Relaxed structures: Pm-3m ScAl3(111) on R-3 MgTiO3(0001)

3 cells of ScAl3(111) on 4 of MgTiO3(0001), with [11-2] along [1-210]; the film is strained by +1.0% and +1.0% in the plane and −0.3% along its normal. The learned potential PET-MAD placed the film on the substrate, for up to three pairs of terminations. DFT then relaxed up to 6 Å on each side of the interface, with the rest of the substrate held and the rest of the film rigid, and the same atoms of each slab alone.

The interface (45 Al, 32 Mg, 96 O, 15 Sc and 32 Ti atoms), relaxed in r2SCAN+rVV10:
220
Lattice="10.0892 0 0 -5.0446 8.7375 0 0 0 43.2" pbc="T T F"
Mg 2.519 4.367 7.617
Mg 7.564 4.367 7.617
Mg -0.003 8.736 7.617
Mg 5.042 8.736 7.617
O 1.862 0.048 7.947
O 6.906 0.048 7.947
O 4.069 1.589 7.946
O 9.113 1.589 7.946
O 1.63 2.729 7.949
O 6.675 2.729 7.949
O -0.661 4.417 7.947
O 4.384 4.417 7.947
O 1.546 5.957 7.946
O 6.591 5.957 7.946
O -0.892 7.098 7.949
O 4.152 7.098 7.949
Ti -0.003 2.912 8.771
Ti 5.041 2.912 8.771
Ti -2.526 7.28 8.771
Ti 2.519 7.28 8.771
Ti 2.519 1.456 9.28
Ti 7.564 1.456 9.28
Ti -0.003 5.825 9.28
Ti 5.042 5.825 9.28
O 0.847 1.59 10.145
O 5.892 1.59 10.145
O -1.569 2.838 10.144
O 3.476 2.838 10.144
O 0.72 4.308 10.143
O 5.764 4.308 10.143
O -1.675 5.959 10.145
O 3.37 5.959 10.145
O -4.091 7.207 10.144
O 0.954 7.207 10.144
O -1.803 8.677 10.143
O 3.242 8.677 10.143
Mg 0 0.001 11.095
Mg 5.044 0.001 11.095
Mg -2.523 4.369 11.095
Mg 2.522 4.369 11.095
Mg 0 2.913 11.637
Mg 5.044 2.913 11.637
Mg -2.523 7.282 11.637
Mg 2.522 7.282 11.637
O 1.538 0.084 12.561
O 6.583 0.084 12.561
O 4.203 1.29 12.561
O 9.247 1.29 12.561
O 1.826 2.995 12.561
O 6.87 2.995 12.561
O -0.984 4.453 12.561
O 4.061 4.453 12.561
O 1.681 5.659 12.561
O 6.725 5.659 12.561
O -0.697 7.363 12.561
O 4.348 7.363 12.561
Ti 2.522 1.456 13.363
Ti 7.567 1.456 13.363
Ti 0 5.825 13.363
Ti 5.045 5.825 13.363
Ti 0 0 13.977
Ti 5.045 0 13.977
Ti -2.522 4.369 13.977
Ti 2.522 4.369 13.977
O 3.364 0.166 14.779
O 8.409 0.166 14.779
O 0.984 1.372 14.779
O 6.029 1.372 14.779
O 3.219 2.83 14.779
O 8.264 2.83 14.779
O 0.842 4.535 14.779
O 5.886 4.535 14.779
O -1.538 5.741 14.779
O 3.506 5.741 14.779
O 0.697 7.199 14.779
O 5.741 7.199 14.779
Mg 0 2.913 15.675
Mg 5.045 2.913 15.675
Mg -2.522 7.281 15.675
Mg 2.522 7.281 15.675
Mg 2.522 1.456 16.266
Mg 7.567 1.456 16.266
Mg 0 5.825 16.266
Mg 5.045 5.825 16.266
O -0.697 1.538 17.162
O 4.348 1.538 17.162
O 1.538 2.996 17.162
O 6.583 2.996 17.162
O -0.842 4.203 17.162
O 4.203 4.203 17.162
O -3.219 5.907 17.162
O 1.826 5.907 17.162
O -0.984 7.365 17.162
O 4.061 7.365 17.162
O -3.364 8.572 17.162
O 1.681 8.572 17.162
Ti 0 0 17.965
Ti 5.045 0 17.965
Ti -2.522 4.369 17.965
Ti 2.522 4.369 17.965
Ti 0 2.913 18.578
Ti 5.045 2.913 18.578
Ti -2.522 7.281 18.578
Ti 2.522 7.281 18.578
O 0.697 1.374 19.38
O 5.741 1.374 19.38
O -1.68 3.078 19.38
O 3.364 3.078 19.38
O 0.984 4.285 19.38
O 6.029 4.285 19.38
O -1.826 5.743 19.38
O 3.219 5.743 19.38
O -4.203 7.447 19.38
O 0.842 7.447 19.38
O -1.538 8.654 19.38
O 3.506 8.654 19.38
Mg 7.572 1.452 20.334
Mg 0 5.821 20.336
Mg 5.048 5.816 20.322
Mg 2.52 1.456 20.367
Mg -0.005 0.009 20.72
Mg 5.034 0.009 20.727
Mg -2.524 4.373 20.717
Mg 2.516 4.369 20.723
O 4.116 1.421 21.902
O 9.164 1.421 21.874
O -0.881 4.491 21.949
O 4.167 4.494 21.936
O 1.605 5.781 21.887
O 6.646 5.779 21.856
O 4.277 7.301 21.944
O 1.63 0.134 21.971
O 6.678 0.13 21.956
O 1.767 2.925 21.971
O 6.807 2.935 21.956
O -0.759 7.296 21.953
Ti -0.103 2.968 22.9
Ti 4.942 2.973 22.886
Ti -2.645 7.333 22.894
Ti 2.408 7.339 22.894
Ti 5.096 5.97 23.123
Ti 2.554 1.593 23.218
Ti 7.601 1.593 23.158
Ti 0.033 5.966 23.155
Mg -0.036 0.088 23.302
Mg 5.017 0.1 23.331
Mg -2.548 4.463 23.298
Mg 2.504 4.482 23.308
O 8.281 0.083 24.132
O -1.731 6.048 24.115
O 3.324 6.068 24.149
O 3.239 0.062 24.165
O 0.762 1.668 24.154
O 5.843 1.699 24.155
O -1.627 3.003 24.236
O 3.463 3.043 24.202
O 0.729 4.45 24.159
O 5.781 4.463 24.156
O -4.169 7.36 24.247
O 0.913 7.362 24.244
Al 5.794 4.562 26.049
Al 3.397 5.951 26.044
Al 3.381 0.148 26.061
Al 5.797 1.54 26.055
Al 0.775 1.672 26.059
Al -1.625 3.055 26.117
Al 0.765 4.418 26.067
Al 5.796 7.336 26.117
Al 0.759 7.498 26.113
Sc 8.356 0.131 26.185
Sc 3.311 3.029 26.232
Sc -1.719 5.968 26.171
Sc 1.644 0.14 28.371
Sc 6.674 3.046 28.358
Sc 1.64 5.963 28.361
Al 6.68 0.142 28.497
Al -0.884 1.591 28.493
Al 4.163 1.592 28.508
Al 1.646 3.053 28.514
Al -0.891 4.523 28.493
Al 4.163 4.517 28.497
Al -3.392 5.965 28.498
Al -0.882 7.429 28.496
Al 4.156 7.427 28.496
Al -0.038 0.151 30.813
Sc 5.007 0.151 30.815
Al 2.483 1.606 30.816
Al 7.528 1.609 30.819
Sc -0.038 3.063 30.815
Al 5.006 3.064 30.813
Al -2.562 4.518 30.816
Al 2.483 4.522 30.819
Al -0.038 5.976 30.813
Sc 5.007 5.976 30.815
Al -2.561 7.434 30.819
Al 2.483 7.431 30.816
Sc 8.366 0.148 33.127
Sc 3.322 3.061 33.127
Sc -1.723 5.973 33.127
Al 3.335 0.148 33.186
Al 0.794 1.619 33.187
Al 5.838 1.597 33.187
Al -1.709 3.061 33.186
Al 0.793 4.509 33.187
Al 5.839 4.531 33.187
Al 3.335 5.973 33.186
Al -4.251 7.422 33.187
Al 0.794 7.444 33.187
Sc 1.637 0.151 35.497
Sc 6.682 3.064 35.497
Sc 1.637 5.976 35.497
Al 6.658 0.152 35.569
Al -0.869 1.634 35.571
Al 4.178 1.581 35.574
Al 1.613 3.065 35.569
Al -0.867 4.493 35.574
Al 4.176 4.546 35.571
Al -3.431 5.977 35.569
Al 4.178 7.406 35.574
Al -0.869 7.459 35.571

The strained slab of Pm-3m ScAl3(111) alone (45 Al and 15 Sc atoms), relaxed in r2SCAN+rVV10:
60
Lattice="10.0892 0 0 -5.0446 8.7375 0 0 0 23.04" pbc="T T F"
Al 3.337 0.138 6.71
Al 0.771 1.619 6.711
Al 5.815 1.568 6.703
Al -1.708 3.05 6.71
Al 0.771 4.481 6.703
Al 5.816 4.531 6.711
Al 3.337 5.963 6.71
Al 0.772 7.444 6.711
Al 5.815 7.393 6.703
Sc 8.352 0.136 6.853
Sc 3.308 3.049 6.853
Sc -1.737 5.961 6.853
Al 6.649 0.14 9.147
Al -0.885 1.612 9.141
Al 4.163 1.574 9.147
Al 1.604 3.053 9.147
Al -0.881 4.487 9.147
Al 4.16 4.524 9.141
Al -3.441 5.965 9.147
Al -0.885 7.437 9.141
Al 4.163 7.399 9.147
Sc 1.627 0.137 9.192
Sc 6.672 3.05 9.192
Sc 1.627 5.962 9.192
Al -0.053 0.139 11.516
Sc 4.992 0.138 11.519
Al 2.467 1.593 11.519
Al 7.513 1.597 11.523
Sc -0.053 3.051 11.519
Al 4.991 3.051 11.516
Al -2.577 4.506 11.519
Al 2.468 4.51 11.523
Al -0.053 5.964 11.516
Sc 4.992 5.963 11.519
Al -2.577 7.422 11.523
Al 2.467 7.418 11.519
Sc 8.351 0.136 13.83
Sc 3.306 3.048 13.83
Sc -1.738 5.961 13.83
Al 3.32 0.136 13.89
Al 0.779 1.607 13.891
Al 5.823 1.584 13.891
Al -1.725 3.048 13.89
Al 0.778 4.497 13.891
Al 5.823 4.519 13.891
Al 3.32 5.961 13.89
Al -4.267 7.409 13.891
Al 0.779 7.431 13.891
Sc 1.622 0.139 16.201
Sc 6.666 3.052 16.201
Sc 1.622 5.964 16.201
Al 6.643 0.14 16.272
Al -0.884 1.621 16.274
Al 4.162 1.569 16.277
Al 1.598 3.053 16.272
Al -0.882 4.481 16.277
Al 4.16 4.534 16.274
Al 6.643 5.965 16.272
Al -0.884 7.446 16.274
Al 4.162 7.394 16.277
